Relaxed structures from a DFT study of the etch step *RuF + *F → RuF2(g) (the Ru is an adatom, and takes F from the terrace) on Ru(0001) with 1.0 F per nm² on its terrace

They can include metastable forms and reference structures, such as a clean host or a free molecule. Learned potentials proposed many of the starting structures, and made any amorphous part.

A slab (F2Ru65), relaxed in r2SCAN+rVV10 with the first 32 atoms held:
67
Lattice="10.788 0 0 -5.394 9.3427 0 0 0 22.5" pbc="T T F"
Ru 0 1.557 6
Ru 2.697 1.557 6
Ru 5.394 1.557 6
Ru 8.091 1.557 6
Ru -1.348 3.893 6
Ru 1.349 3.893 6
Ru 4.046 3.893 6
Ru 6.743 3.893 6
Ru -2.697 6.229 6
Ru 0 6.229 6
Ru 2.697 6.229 6
Ru 5.394 6.229 6
Ru -4.045 8.564 6
Ru -1.348 8.564 6
Ru 1.349 8.564 6
Ru 4.046 8.564 6
Ru 1.349 0.779 8.126
Ru 4.045 0.779 8.126
Ru 6.743 0.779 8.126
Ru 9.44 0.779 8.126
Ru 0 3.114 8.126
Ru 2.697 3.114 8.126
Ru 5.394 3.114 8.126
Ru 8.091 3.114 8.126
Ru -1.348 5.45 8.126
Ru 1.349 5.45 8.126
Ru 4.046 5.45 8.126
Ru 6.743 5.45 8.126
Ru -2.697 7.786 8.126
Ru 0 7.786 8.126
Ru 2.697 7.786 8.126
Ru 5.394 7.786 8.126
Ru -0.008 1.558 10.241
Ru 1.347 3.898 10.238
Ru -0.003 6.229 10.244
Ru 2.691 6.226 10.245
Ru 1.345 8.564 10.247
Ru 2.7 1.545 10.251
Ru 5.391 1.561 10.251
Ru 8.091 1.559 10.252
Ru -1.352 3.898 10.267
Ru 4.047 3.895 10.267
Ru 6.737 3.892 10.255
Ru -2.696 6.232 10.253
Ru 5.387 6.232 10.251
Ru -4.041 8.566 10.277
Ru -1.357 8.569 10.263
Ru 4.046 8.565 10.251
Ru 1.339 0.802 12.307
Ru 4.077 0.769 12.299
Ru 6.744 0.775 12.305
Ru 9.407 0.763 12.299
Ru 0.016 3.113 12.31
Ru 2.688 3.081 12.307
Ru 5.402 3.122 12.31
Ru 8.077 3.118 12.3
Ru -1.35 5.46 12.307
Ru 6.735 5.452 12.307
Ru -2.693 7.77 12.305
Ru -0.018 7.797 12.311
Ru 5.402 7.788 12.312
Ru 1.257 5.421 12.355
Ru 4.145 5.403 12.366
Ru 2.692 7.907 12.357
F 1.331 2.303 13.944
Ru 2.684 6.24 14.049
F 2.671 6.251 15.902

A slab (F2Ru65), relaxed in r2SCAN+rVV10 with the first 32 atoms held:
67
Lattice="10.788 0 0 -5.394 9.3427 0 0 0 22.5" pbc="T T F"
Ru 0 1.557 6
Ru 2.697 1.557 6
Ru 5.394 1.557 6
Ru 8.091 1.557 6
Ru -1.348 3.893 6
Ru 1.349 3.893 6
Ru 4.046 3.893 6
Ru 6.743 3.893 6
Ru -2.697 6.229 6
Ru 0 6.229 6
Ru 2.697 6.229 6
Ru 5.394 6.229 6
Ru -4.045 8.564 6
Ru -1.348 8.564 6
Ru 1.349 8.564 6
Ru 4.046 8.564 6
Ru 1.349 0.779 8.126
Ru 4.045 0.779 8.126
Ru 6.743 0.779 8.126
Ru 9.44 0.779 8.126
Ru 0 3.114 8.126
Ru 2.697 3.114 8.126
Ru 5.394 3.114 8.126
Ru 8.091 3.114 8.126
Ru -1.348 5.45 8.126
Ru 1.349 5.45 8.126
Ru 4.046 5.45 8.126
Ru 6.743 5.45 8.126
Ru -2.697 7.786 8.126
Ru 0 7.786 8.126
Ru 2.697 7.786 8.126
Ru 5.394 7.786 8.126
Ru 0 1.559 10.22
Ru 4.038 3.893 10.243
Ru 6.741 3.895 10.249
Ru 5.392 6.229 10.249
Ru 1.344 8.565 10.249
Ru 2.698 1.552 10.256
Ru 5.394 1.558 10.252
Ru 8.084 1.553 10.258
Ru -1.346 3.901 10.256
Ru 1.342 3.9 10.256
Ru -2.692 6.235 10.264
Ru -0.01 6.236 10.261
Ru 2.696 6.232 10.252
Ru -4.04 8.568 10.256
Ru -1.349 8.555 10.262
Ru 4.036 8.566 10.258
Ru 1.335 0.798 12.316
Ru 4.052 0.755 12.307
Ru 6.728 0.784 12.307
Ru 9.451 0.788 12.309
Ru 0.007 3.099 12.315
Ru 2.64 3.085 12.34
Ru 8.056 3.133 12.295
Ru -1.355 5.458 12.305
Ru 1.329 5.472 12.308
Ru 6.757 5.462 12.308
Ru -2.696 7.782 12.305
Ru 0.004 7.791 12.31
Ru 2.692 7.777 12.306
Ru 5.39 7.751 12.294
Ru 5.489 3.059 12.361
Ru 4.042 5.565 12.359
F -0.032 1.551 13.941
Ru 4.045 3.894 14.058
F 4.023 3.882 15.912

A slab (F2Ru65), relaxed in r2SCAN+rVV10 with the first 32 atoms held:
67
Lattice="10.788 0 0 -5.394 9.3427 0 0 0 22.5" pbc="T T F"
Ru 0 1.557 6
Ru 2.697 1.557 6
Ru 5.394 1.557 6
Ru 8.091 1.557 6
Ru -1.348 3.893 6
Ru 1.349 3.893 6
Ru 4.046 3.893 6
Ru 6.743 3.893 6
Ru -2.697 6.229 6
Ru 0 6.229 6
Ru 2.697 6.229 6
Ru 5.394 6.229 6
Ru -4.045 8.564 6
Ru -1.348 8.564 6
Ru 1.349 8.564 6
Ru 4.046 8.564 6
Ru 1.349 0.779 8.126
Ru 4.045 0.779 8.126
Ru 6.743 0.779 8.126
Ru 9.44 0.779 8.126
Ru 0 3.114 8.126
Ru 2.697 3.114 8.126
Ru 5.394 3.114 8.126
Ru 8.091 3.114 8.126
Ru -1.348 5.45 8.126
Ru 1.349 5.45 8.126
Ru 4.046 5.45 8.126
Ru 6.743 5.45 8.126
Ru -2.697 7.786 8.126
Ru 0 7.786 8.126
Ru 2.697 7.786 8.126
Ru 5.394 7.786 8.126
Ru -0.002 1.564 10.238
Ru -1.351 3.893 10.244
Ru 1.343 3.892 10.246
Ru -0.004 6.229 10.246
Ru 4.038 8.565 10.24
Ru 2.698 1.56 10.267
Ru 5.389 1.557 10.255
Ru 8.088 1.563 10.267
Ru 4.038 3.896 10.252
Ru 6.743 3.897 10.254
Ru -2.706 6.233 10.263
Ru 2.698 6.23 10.251
Ru 5.398 6.23 10.276
Ru -4.042 8.551 10.251
Ru -1.352 8.568 10.251
Ru 1.349 8.566 10.252
Ru 1.339 0.745 12.305
Ru 4.054 0.787 12.31
Ru 6.729 0.783 12.3
Ru 9.456 0.778 12.311
Ru 5.388 3.116 12.307
Ru 8.089 3.123 12.307
Ru 6.746 5.435 12.305
Ru -1.367 5.461 12.312
Ru 4.053 5.452 12.313
Ru -2.664 7.776 12.299
Ru 0.001 7.782 12.305
Ru 2.667 7.77 12.3
Ru 5.383 7.807 12.307
Ru -0.09 3.085 12.355
Ru 2.795 3.066 12.367
Ru 1.343 5.574 12.356
F 5.371 9.31 13.943
Ru 1.335 3.91 14.048
F 1.312 3.922 15.902

A slab (F2Ru65), relaxed in r2SCAN+rVV10 with the first 32 atoms held:
67
Lattice="10.788 0 0 -5.394 9.3427 0 0 0 22.5" pbc="T T F"
Ru 0 1.557 6
Ru 2.697 1.557 6
Ru 5.394 1.557 6
Ru 8.091 1.557 6
Ru -1.348 3.893 6
Ru 1.349 3.893 6
Ru 4.046 3.893 6
Ru 6.743 3.893 6
Ru -2.697 6.229 6
Ru 0 6.229 6
Ru 2.697 6.229 6
Ru 5.394 6.229 6
Ru -4.045 8.564 6
Ru -1.348 8.564 6
Ru 1.349 8.564 6
Ru 4.046 8.564 6
Ru 1.349 0.779 8.126
Ru 4.045 0.779 8.126
Ru 6.743 0.779 8.126
Ru 9.44 0.779 8.126
Ru 0 3.114 8.126
Ru 2.697 3.114 8.126
Ru 5.394 3.114 8.126
Ru 8.091 3.114 8.126
Ru -1.348 5.45 8.126
Ru 1.349 5.45 8.126
Ru 4.046 5.45 8.126
Ru 6.743 5.45 8.126
Ru -2.697 7.786 8.126
Ru 0 7.786 8.126
Ru 2.697 7.786 8.126
Ru 5.394 7.786 8.126
Ru 8.089 1.558 10.247
Ru -1.35 3.898 10.249
Ru 6.739 3.899 10.25
Ru -0.008 6.235 10.24
Ru 5.396 6.234 10.24
Ru -0.005 1.557 10.256
Ru 2.695 1.554 10.254
Ru 5.393 1.556 10.257
Ru 1.348 3.896 10.251
Ru 4.041 3.898 10.25
Ru -2.7 6.227 10.251
Ru 2.693 6.23 10.259
Ru -4.043 8.572 10.261
Ru -1.355 8.572 10.26
Ru 1.354 8.562 10.27
Ru 4.035 8.561 10.271
Ru 1.341 0.789 12.302
Ru 4.046 0.787 12.303
Ru 6.729 0.798 12.3
Ru 9.447 0.796 12.3
Ru -0.009 3.115 12.305
Ru 2.693 3.118 12.329
Ru 5.396 3.115 12.305
Ru 8.088 3.116 12.298
Ru -1.343 5.454 12.306
Ru 6.73 5.454 12.307
Ru -2.7 7.781 12.302
Ru -0.045 7.803 12.3
Ru 5.433 7.803 12.298
Ru 1.225 5.383 12.358
Ru 4.164 5.381 12.36
Ru 2.692 7.886 12.382
Ru 2.695 5.937 14.067
F 2.688 7.919 14.511
F 2.695 5.328 15.835

A slab (F2Ru65), relaxed in r2SCAN+rVV10 with the first 32 atoms held:
67
Lattice="10.788 0 0 -5.394 9.3427 0 0 0 22.5" pbc="T T F"
Ru 0 1.557 6
Ru 2.697 1.557 6
Ru 5.394 1.557 6
Ru 8.091 1.557 6
Ru -1.348 3.893 6
Ru 1.349 3.893 6
Ru 4.046 3.893 6
Ru 6.743 3.893 6
Ru -2.697 6.229 6
Ru 0 6.229 6
Ru 2.697 6.229 6
Ru 5.394 6.229 6
Ru -4.045 8.564 6
Ru -1.348 8.564 6
Ru 1.349 8.564 6
Ru 4.046 8.564 6
Ru 1.349 0.779 8.126
Ru 4.045 0.779 8.126
Ru 6.743 0.779 8.126
Ru 9.44 0.779 8.126
Ru 0 3.114 8.126
Ru 2.697 3.114 8.126
Ru 5.394 3.114 8.126
Ru 8.091 3.114 8.126
Ru -1.348 5.45 8.126
Ru 1.349 5.45 8.126
Ru 4.046 5.45 8.126
Ru 6.743 5.45 8.126
Ru -2.697 7.786 8.126
Ru 0 7.786 8.126
Ru 2.697 7.786 8.126
Ru 5.394 7.786 8.126
Ru 2.696 1.547 10.233
Ru -0.001 1.561 10.249
Ru 8.087 1.56 10.249
Ru 5.402 6.235 10.233
Ru -4.053 8.568 10.241
Ru 4.041 8.563 10.25
Ru 5.391 1.569 10.268
Ru -1.357 3.896 10.255
Ru 1.348 3.892 10.262
Ru 4.038 3.897 10.253
Ru 6.731 3.889 10.268
Ru -2.691 6.231 10.26
Ru -0.008 6.233 10.267
Ru 2.697 6.229 10.261
Ru -1.348 8.558 10.26
Ru 1.342 8.57 10.255
Ru 4.041 0.737 12.295
Ru 1.358 0.801 12.298
Ru 6.742 0.784 12.3
Ru 9.434 0.782 12.298
Ru -0.024 3.091 12.301
Ru 8.086 3.112 12.3
Ru -1.368 5.45 12.301
Ru 6.776 5.474 12.295
Ru -2.716 7.797 12.3
Ru -0.01 7.803 12.301
Ru 2.706 7.818 12.301
Ru 5.379 7.767 12.298
Ru 2.569 3.012 12.354
Ru 5.443 3.086 12.386
Ru 1.329 5.461 12.358
Ru 4.07 5.612 12.354
Ru 3.527 4.191 14.135
F 5.206 3.222 14.524
F 1.812 5.182 14.48
